Relaxed structures: Imm2 Cu2SnTe3(101) on P42/nmc HfO2(101)

1 cell of Cu2SnTe3(101) on 2 of HfO2(101), with [10-1] along [010]; the film is strained by −3.0% and −4.2% in the plane and +3.0% along its normal. The learned potential PET-MAD placed the film on the substrate, for up to three pairs of terminations. DFT then relaxed up to 6 Å on each side of the interface, with the rest of the substrate held and the rest of the film rigid, and the same atoms of each slab alone.

The interface (8 Cu, 28 Hf, 56 O, 4 Sn and 12 Te atoms), relaxed in r2SCAN+rVV10:
108
Lattice="-7.1284 0 0 -3.5642 -6.265 0 0 0 48" pbc="T T F"
O -5.362 -0.582 7.296
O -1.798 -0.582 7.296
O -7.128 -4.027 7.499
O -3.564 -4.027 7.499
Hf -8.917 -4.963 8.13
Hf -5.352 -4.963 8.13
Hf -7.116 -1.741 8.226
Hf -3.552 -1.741 8.226
O -5.343 -2.621 8.811
O -1.778 -2.621 8.811
O -7.134 -6.151 9.056
O -3.57 -6.151 9.056
O -8.915 -4.756 10.197
O -5.35 -4.756 10.197
O -7.126 -2.003 10.46
O -3.562 -2.003 10.46
Hf -7.127 -5.988 11.1
Hf -3.563 -5.988 11.1
Hf -5.347 -2.885 11.056
Hf -1.783 -2.885 11.056
O -5.346 -0.586 11.683
O -1.782 -0.586 11.683
O -7.128 -4.116 11.95
O -3.564 -4.116 11.95
O -5.346 -2.7 13.14
O -1.782 -2.7 13.14
O -7.129 -6.243 13.424
O -3.564 -6.243 13.424
Hf -7.128 -3.965 14.015
Hf -3.564 -3.965 14.015
Hf -5.346 -0.832 14.015
Hf -1.782 -0.832 14.015
O -8.911 -4.819 14.606
O -5.346 -4.819 14.606
O -7.128 -2.097 14.89
O -3.564 -2.097 14.89
O -5.346 -0.672 16.071
O -1.782 -0.672 16.071
O -7.128 -4.215 16.356
O -3.564 -4.215 16.356
Hf -8.911 -5.069 16.946
Hf -5.346 -5.069 16.946
Hf -7.129 -1.937 16.946
Hf -3.564 -1.937 16.946
O -5.346 -2.791 17.537
O -1.782 -2.791 17.537
O -7.128 -0.069 17.821
O -3.564 -0.069 17.821
O -8.911 -4.909 19.003
O -5.346 -4.909 19.003
O -7.128 -2.188 19.287
O -3.564 -2.188 19.287
Hf -7.128 -6.174 19.878
Hf -3.564 -6.174 19.878
Hf -5.346 -3.042 19.878
Hf -1.782 -3.042 19.878
O -5.346 -0.763 20.468
O -1.782 -0.763 20.468
O -7.128 -4.306 20.752
O -3.564 -4.306 20.752
O -5.32 -2.901 21.926
O -1.903 -2.866 21.944
O -7.081 -0.112 22.203
O -3.561 -0.203 22.259
Hf -1.703 -0.995 22.729
Hf -7.044 -4.162 22.824
Hf -3.536 -4.138 22.826
Hf -5.35 -1.043 22.886
O -5.307 -5.061 23.411
O -8.847 -4.926 23.462
O -7.117 -2.291 23.597
O -3.815 -2.336 23.844
O -1.765 -0.985 24.734
O -5.71 -0.716 24.901
O -6.959 -4.269 25.168
O -3.587 -4.508 25.298
Hf -5.321 -5.512 25.707
Hf -8.722 -5.146 25.718
Hf -7.114 -2.085 25.736
Hf -3.551 -2.205 25.841
O -1.761 -3.056 26.29
O -3.593 -0.231 26.389
O -5.346 -2.764 26.635
O -0.618 -0.492 26.893
Sn -8.923 -5.131 28.67
Cu -5.109 -2.883 28.692
Cu -1.367 -0.872 28.747
Te -6.18 -5.046 29.541
Te -2.783 -2.746 29.734
Te -6.309 -1.063 30.011
Cu -2.698 -2.837 32.278
Sn -6.424 -5.034 32.394
Cu -6.301 -0.872 32.49
Te -3.739 -4.965 33.22
Te -7.58 -2.769 33.477
Te -4.016 -1.042 33.471
Cu -7.408 -2.909 36.002
Cu -3.847 -0.907 35.998
Sn -4.004 -5.037 36.088
Te -8.459 -5.039 36.891
Te -5.152 -2.772 37.085
Te -1.588 -1.039 37.082
Cu -5.027 -2.961 39.623
Cu -1.465 -0.853 39.625
Sn -8.591 -5.04 39.804
Te -6.009 -5.039 40.695
Te -2.733 -2.784 40.68
Te -6.297 -1.032 40.676

The strained slab of Imm2 Cu2SnTe3(101) alone (8 Cu, 4 Sn and 12 Te atoms), relaxed in r2SCAN+rVV10:
24
Lattice="-7.1284 0 0 -3.5642 -6.265 0 0 0 25.6" pbc="T T F"
Sn -8.878 -5.021 6.488
Cu -5.122 -2.895 7.824
Cu -1.558 -0.871 7.834
Te -6.341 -5.016 7.899
Te -2.716 -2.98 8.216
Te -6.279 -0.788 8.225
Sn -6.464 -5.002 10.76
Cu -2.699 -2.884 10.752
Cu -6.27 -0.856 10.761
Te -3.767 -5.001 11.603
Te -7.561 -2.735 11.846
Te -3.998 -1.008 11.84
Cu -7.39 -2.874 14.372
Cu -3.829 -0.872 14.368
Sn -3.986 -5.003 14.457
Te -8.441 -5.005 15.26
Te -5.133 -2.738 15.455
Te -1.57 -1.005 15.451
Cu -5.009 -2.927 17.993
Cu -1.447 -0.819 17.994
Sn -8.573 -5.006 18.173
Te -2.715 -2.75 19.05
Te -6.279 -0.998 19.046
Te -5.991 -5.005 19.064
